Relaxed surfaces of Sc4Pt7Ge6 (Im-3m)

Miller indices refer to the conventional cell with roughly a = 8.3 Å. A slab's termination, or an adsorbate's site, needn't be the most stable one. Unless it was free, the lattice is the bulk crystal's, which may come from another functional.

A (111) slab (30 Ge, 35 Pt and 20 Sc atoms), relaxed in r2SCAN with the first 31 atoms held:
85
Lattice="11.7095 0 0 5.8548 10.1407 0 0 0 25.9629" pbc="T T F"
Sc 0 0 11.035
Pt 2.927 0 11.035
Sc 5.855 0 11.035
Pt 8.782 0 11.035
Pt 1.464 2.535 11.035
Pt 10.246 2.535 11.035
Sc 2.927 5.07 11.035
Sc 8.782 5.07 11.035
Pt 4.391 7.606 11.035
Pt 7.318 7.606 11.035
Ge 4.015 2.318 11.342
Ge 7.694 2.318 11.342
Ge 5.855 5.505 11.342
Pt 11.71 6.76 12.23
Ge 1.84 1.062 13.118
Ge 9.87 1.062 13.118
Ge 5.855 8.016 13.118
Pt 4.391 0.845 13.425
Pt 7.318 0.845 13.425
Pt 2.927 3.38 13.425
Sc 5.855 3.38 13.425
Pt 8.782 3.38 13.425
Sc 11.71 3.38 13.425
Pt 4.391 5.915 13.425
Pt 7.318 5.915 13.425
Sc 8.782 8.451 13.425
Sc 14.637 8.451 13.425
Ge 9.87 5.698 13.733
Ge 13.549 5.698 13.733
Ge 11.71 8.885 13.733
Pt 0 0 14.621
Ge 5.855 1.22 8.151
Ge 3.984 4.46 8.151
Ge 7.726 4.46 8.151
Pt 0 0 8.33
Sc 11.71 6.76 8.628
Sc 2.954 1.705 8.719
Sc 8.756 1.705 8.719
Ge 11.71 2.363 8.667
Sc 5.855 6.73 8.719
Ge 7.902 8.959 8.667
Ge 15.518 8.959 8.667
Pt 10.151 4.287 8.76
Pt 13.268 4.287 8.76
Pt 8.788 6.647 8.76
Pt 14.631 6.647 8.76
Pt 10.347 9.347 8.76
Pt 13.072 9.347 8.76
Pt 5.855 3.38 9.934
Ge 11.71 4.622 10.731
Ge 9.857 7.83 10.731
Ge 13.562 7.83 10.731
Ge 5.855 1.24 15.502
Ge 4.002 4.45 15.502
Ge 7.708 4.45 15.502
Pt 10.285 4.267 15.775
Pt 13.134 4.267 15.775
Pt 8.838 6.774 15.775
Pt 14.581 6.774 15.775
Pt 10.262 9.241 15.775
Pt 13.157 9.241 15.775
Sc 3.007 1.736 15.896
Sc 8.702 1.736 15.896
Sc 5.855 6.668 15.896
Ge 11.71 2.16 16.099
Ge 7.726 9.061 16.099
Ge 15.693 9.061 16.099
Sc 11.71 6.76 16.572
Pt 5.855 3.38 16.906
Pt 2.905 0.086 18.086
Pt 8.804 0.086 18.086
Sc 5.855 0.16 18.091
Pt 1.527 2.473 18.086
Pt 10.182 2.473 18.086
Ge 11.71 4.466 18.146
Sc 3.066 4.99 18.091
Sc 8.643 4.99 18.091
Pt 4.477 7.582 18.086
Pt 7.233 7.582 18.086
Ge 9.722 7.908 18.146
Ge 13.697 7.908 18.146
Sc 0 0 18.225
Ge 3.956 2.284 18.76
Ge 7.754 2.284 18.76
Ge 5.855 5.573 18.76

A (211) slab (24 Ge, 28 Pt and 16 Sc atoms), relaxed in r2SCAN:
68
Lattice="7.1706 0 0 0 11.7095 0 0 0 28.421" pbc="T T F"
Sc 6.093 2.782 7.696
Ge 1.582 3.866 7.77
Ge 6.437 11.648 7.82
Ge 1.413 7.827 7.962
Pt 1.251 1.474 8.512
Pt 1.25 10.24 8.479
Sc 3.641 11.696 8.857
Pt 3.617 2.934 9.003
Sc 3.157 5.844 9.108
Pt 3.426 8.716 9.182
Pt 0.208 5.871 9.437
Ge 5.615 7.715 9.879
Pt 5.937 1.467 10.036
Pt 5.92 10.269 10.006
Ge 5.575 4.137 10.085
Ge 0.846 0 10.476
Sc 1.111 3.14 10.685
Sc 1.126 8.67 10.759
Ge 3.829 1.87 11.383
Ge 1.606 5.874 11.419
Ge 3.86 9.842 11.404
Pt 3.628 4.389 11.722
Pt 3.672 7.291 11.73
Sc 6.046 5.878 12.367
Pt 2.386 -0.001 12.522
Pt 5.986 2.943 12.494
Pt 5.987 8.755 12.48
Sc 5.9 11.693 12.474
Pt 1.218 4.383 13.423
Pt 1.201 7.315 13.429
Ge 0.889 1.848 13.558
Ge 0.878 9.864 13.584
Ge 3.339 5.871 13.813
Sc 3.596 2.955 14.247
Sc 3.574 8.81 14.174
Ge 3.831 0.016 14.608
Ge 6.292 4.009 14.837
Ge 6.282 7.703 14.863
Pt 5.97 1.46 14.992
Pt 5.953 10.238 14.998
Pt 1.184 2.9 15.941
Sc 1.271 5.838 15.947
Pt 4.784 5.854 15.899
Pt 1.185 8.798 15.927
Sc 1.124 0.023 16.054
Pt 3.498 1.436 16.691
Pt 3.543 10.244 16.699
Ge 5.564 0.019 17.002
Ge 3.31 3.988 17.017
Ge 3.342 7.725 17.038
Sc 6.044 2.815 17.662
Sc 6.059 8.995 17.736
Ge 6.324 5.855 17.945
Ge 1.595 9.992 18.336
Pt 1.251 4.414 18.415
Pt 1.234 7.321 18.385
Ge 1.556 1.86 18.542
Pt 6.962 0.017 18.984
Pt 3.745 2.862 19.239
Sc 4.014 11.698 19.313
Pt 3.554 8.789 19.418
Sc 3.53 5.841 19.564
Pt 5.92 4.385 19.942
Pt 5.92 7.328 19.909
Ge 5.758 1.972 20.459
Ge 0.734 5.793 20.601
Sc 1.077 8.636 20.725
Ge 5.588 9.72 20.651

A (110) slab (12 Ge, 14 Pt and 8 Sc atoms), relaxed in r2SCAN with the first 15 atoms held:
34
Lattice="7.1706 0 0 -2.3902 6.7605 0 0 0 25.1458" pbc="T T F"
Pt 3.585 0 10.377
Sc 1.195 1.69 10.377
Pt -1.195 3.38 10.377
Sc 3.585 5.07 10.377
Ge 5.668 1.062 11.465
Ge -0.888 5.698 11.465
Pt 3.585 2.535 11.841
Pt 1.195 4.225 11.841
Pt 0 0 13.305
Sc 3.585 0 13.305
Ge 1.502 2.124 13.305
Sc -1.195 3.38 13.305
Ge 3.278 4.636 13.305
Pt 3.585 2.535 14.768
Pt 1.195 4.225 14.768
Ge 0.962 1.361 7.337
Ge 3.818 5.4 7.337
Sc 3.585 0 7.578
Sc -1.195 3.38 7.578
Pt 2.39 3.38 7.964
Pt 6.014 0.818 8.786
Pt -1.234 5.943 8.786
Ge 3.986 2.252 9.299
Ge 0.794 4.509 9.299
Ge 5.67 1.061 15.084
Ge -0.89 5.7 15.084
Pt 3.585 0 16.107
Pt -1.195 3.38 16.107
Sc 1.317 1.863 16.595
Sc 3.463 4.897 16.595
Pt 6.108 0.751 17.438
Ge 4.064 2.197 17.38
Ge 0.716 4.564 17.38
Pt -1.328 6.009 17.438

A (321) slab (30 Ge, 35 Pt and 20 Sc atoms), relaxed in r2SCAN with the first 28 atoms held:
85
Lattice="7.1706 0 0 -2.3902 17.8866 0 0 0 25.6802" pbc="T T F"
Ge 3.278 10.622 10.896
Pt 1.195 1.597 11.323
Pt 5.975 6.069 11.323
Ge 0.888 14.602 11.465
Ge -0.888 8.615 11.592
Sc 1.195 4.472 11.876
Sc 3.585 13.415 11.876
Ge 3.278 0.328 12.16
Ge -0.888 12.228 12.287
Pt 3.585 2.875 12.429
Pt 1.195 7.346 12.429
Ge 3.892 16.208 12.855
Sc 5.975 1.278 12.982
Pt 3.585 5.749 12.982
Sc 1.195 10.221 12.982
Pt 4.78 10.221 12.982
Pt -1.195 14.693 12.982
Ge 5.668 4.234 13.109
Pt 1.195 13.096 13.535
Pt -1.195 17.567 13.535
Ge 3.278 8.214 13.678
Ge 1.502 2.227 13.804
Sc 5.975 7.027 14.089
Sc 1.195 15.97 14.089
Ge 3.278 11.827 14.373
Ge 1.502 5.84 14.5
Pt 3.585 0.958 14.642
Pt 3.585 14.373 14.642
Ge 4.083 7.225 7.71
Sc 1.407 8.149 7.794
Ge -1.546 13.337 7.758
Sc 3.669 17.44 7.824
Ge 1.31 3.281 8.204
Pt -1.164 15.802 8.211
Pt 6.235 2.347 8.281
Ge 1.712 11.091 8.296
Ge 0.973 17.11 8.301
Pt 1.392 0.712 8.601
Sc 5.757 4.993 8.574
Pt 3.683 9.495 8.719
Sc 1.144 14.151 8.672
Pt 2.592 5.403 8.812
Pt 6.062 8.029 9.033
Ge 3.779 14.987 9.085
Sc -1.041 10.902 9.224
Pt 3.633 12.482 9.168
Sc 3.679 2.027 9.377
Ge 0.788 6.631 9.945
Ge 6.327 0.754 10.167
Pt 1.182 9.285 10.268
Pt -1.236 13.725 10.289
Ge 3.931 4.643 10.69
Sc 3.55 7.577 10.676
Sc -1.096 16.655 10.679
Pt 1.176 12.1 10.758
Pt 6.041 3.199 10.895
Pt 2.372 16.627 10.87
Pt 0.01 3.855 15.081
Ge -0.901 9.789 15.086
Pt 3.477 17.275 15.102
Sc 3.631 3.872 15.195
Pt 1.179 8.327 15.152
Sc -1.111 12.817 15.238
Ge -1.595 15.832 15.236
Pt 3.604 6.782 15.675
Pt 1.249 11.129 15.676
Ge 5.621 1.962 16.139
Ge 1.644 13.575 16.219
Sc 1.034 0.834 16.368
Sc 3.565 9.586 16.615
Pt 6.024 7.821 16.754
Pt 3.791 12.487 16.797
Pt -0.055 15.154 16.903
Ge 1.245 17.371 16.9
Ge 5.979 5.21 17.089
Pt 3.327 2.075 17.216
Pt -1.194 10.947 17.266
Sc 3.808 15.4 17.347
Sc 1.344 6.492 17.409
Ge 1.325 3.581 17.519
Pt 3.574 4.761 17.633
Ge 0.771 9.384 17.58
Pt 5.863 0.072 17.797
Ge -1.396 13.298 18.076
Ge 4.059 7.194 18.15
